Relaxed structures: P63/mmc SrCuAs(0001) on P63/mmc BN(0001)

2 cells of SrCuAs(0001) on 6 of BN(0001), with [2-1-10] along [1-100]; the film is strained by +2.2% and +2.2% in the plane and −1.4% along its normal. The learned potential PET-MAD placed the film on the substrate, for up to three pairs of terminations. DFT then relaxed up to 6 Å on each side of the interface, with the rest of the substrate held and the rest of the film rigid, and the same atoms of each slab alone.

The interface (12 As, 36 B, 12 Cu, 36 N and 12 Sr atoms), relaxed in r2SCAN+rVV10:
108
Lattice="0 4.3341 0 -7.5069 0 0 0 0 57.6" pbc="T T F"
N -6.239 0.723 7.038
N -3.737 0.723 7.038
N -1.235 0.723 7.038
B -7.49 1.445 7.038
B -4.988 1.445 7.038
B -2.486 1.445 7.038
N -7.49 2.89 7.038
N -4.988 2.89 7.038
N -2.486 2.89 7.038
B -6.239 3.612 7.038
B -3.737 3.612 7.038
B -1.234 3.612 7.038
B -6.265 0.713 10.361
B -3.763 0.713 10.361
B -1.261 0.713 10.361
N -5.014 1.436 10.361
N -2.512 1.436 10.361
N -0.01 1.436 10.361
B -5.014 2.88 10.361
B -2.512 2.88 10.361
B -0.01 2.88 10.361
N -6.266 3.603 10.361
N -3.763 3.603 10.361
N -1.261 3.603 10.361
N -6.256 0.722 13.73
N -3.753 0.722 13.73
N -1.251 0.722 13.73
B -5.005 1.445 13.73
B -2.502 1.445 13.73
B 0 1.445 13.73
N -5.005 2.889 13.73
N -2.502 2.889 13.73
N 0 2.889 13.73
B -6.256 3.612 13.73
B -3.753 3.612 13.73
B -1.251 3.612 13.73
B -6.256 0.722 16.965
B -3.753 0.722 16.965
B -1.251 0.722 16.965
N -5.005 1.445 16.965
N -2.502 1.445 16.965
N 0 1.445 16.965
B -5.005 2.889 16.965
B -2.502 2.889 16.965
B 0 2.889 16.965
N -6.256 3.612 16.965
N -3.753 3.612 16.965
N -1.251 3.612 16.965
N -6.244 0.719 20.29
N -3.741 0.72 20.289
N -1.239 0.72 20.292
B -7.494 1.442 20.289
B -4.992 1.442 20.29
B -2.491 1.442 20.289
N -7.495 2.886 20.291
N -4.992 2.886 20.289
N -2.49 2.887 20.29
B -6.243 3.609 20.29
B -3.742 3.609 20.29
B -1.239 3.609 20.289
B -6.237 0.704 23.649
B -3.75 0.703 23.636
B -1.241 0.703 23.572
N -7.499 1.429 23.623
N -4.993 1.427 23.638
N -2.49 1.43 23.602
B -7.484 2.876 23.57
B -4.994 2.869 23.643
B -2.504 2.876 23.555
N -6.244 3.596 23.609
N -3.745 3.595 23.594
N -1.24 3.59 23.565
Sr -1.272 2.259 26.312
Cu -3.898 2.262 27.842
As -2.63 0.095 27.87
As -6.306 2.259 27.95
Cu -7.463 0.093 27.979
Sr -5.055 0.092 30.004
Sr -1.32 2.26 30.067
Cu -2.562 0.092 32.133
As -0.059 0.092 32.133
Cu -6.315 2.259 32.133
As -3.813 2.259 32.133
Sr -5.064 0.092 34.232
Sr -1.31 2.259 34.232
As -2.562 0.092 36.331
Cu -0.059 0.092 36.331
As -6.315 2.259 36.331
Cu -3.813 2.259 36.331
Sr -5.064 0.092 38.43
Sr -1.31 2.259 38.43
Cu -2.562 0.092 40.529
As -0.059 0.092 40.529
Cu -6.315 2.259 40.529
As -3.813 2.259 40.529
Sr -5.064 0.092 42.627
Sr -1.31 2.259 42.627
As -2.562 0.092 44.726
Cu -0.059 0.092 44.726
As -6.315 2.259 44.726
Cu -3.813 2.259 44.726
Sr -5.052 0.093 46.782
Sr -1.325 2.261 46.833
As -0.06 0.095 48.837
Cu -6.396 2.26 48.814
Cu -2.476 0.089 48.962
As -3.782 2.262 48.979
Sr -5.132 0.097 50.598

The strained slab of P63/mmc SrCuAs(0001) alone (12 As, 12 Cu and 12 Sr atoms), relaxed in r2SCAN+rVV10:
36
Lattice="0 4.3341 0 -7.5069 0 0 0 0 38.4" pbc="T T F"
Sr -1.236 2.254 7.031
As -2.603 0.087 8.611
Cu -3.891 2.253 8.62
Cu -7.478 0.087 8.771
As -6.313 2.254 8.779
Sr -5.046 0.087 10.779
Sr -1.317 2.254 10.841
Cu -2.555 0.087 12.902
As -0.053 0.087 12.902
Cu -6.309 2.254 12.902
As -3.806 2.254 12.902
Sr -5.058 0.087 15.001
Sr -1.304 2.254 15.001
As -2.555 0.087 17.1
Cu -0.053 0.087 17.1
As -6.309 2.254 17.1
Cu -3.806 2.254 17.1
Sr -5.058 0.087 19.199
Sr -1.304 2.254 19.199
Cu -2.555 0.087 21.298
As -0.053 0.087 21.298
Cu -6.309 2.254 21.298
As -3.806 2.254 21.298
Sr -5.058 0.087 23.396
Sr -1.304 2.254 23.396
As -2.555 0.087 25.495
Cu -0.053 0.087 25.495
As -6.309 2.254 25.495
Cu -3.806 2.254 25.495
Sr -5.046 0.088 27.551
Sr -1.319 2.256 27.602
As -0.054 0.09 29.606
Cu -6.389 2.254 29.583
Cu -2.47 0.084 29.731
As -3.775 2.257 29.748
Sr -5.126 0.092 31.367
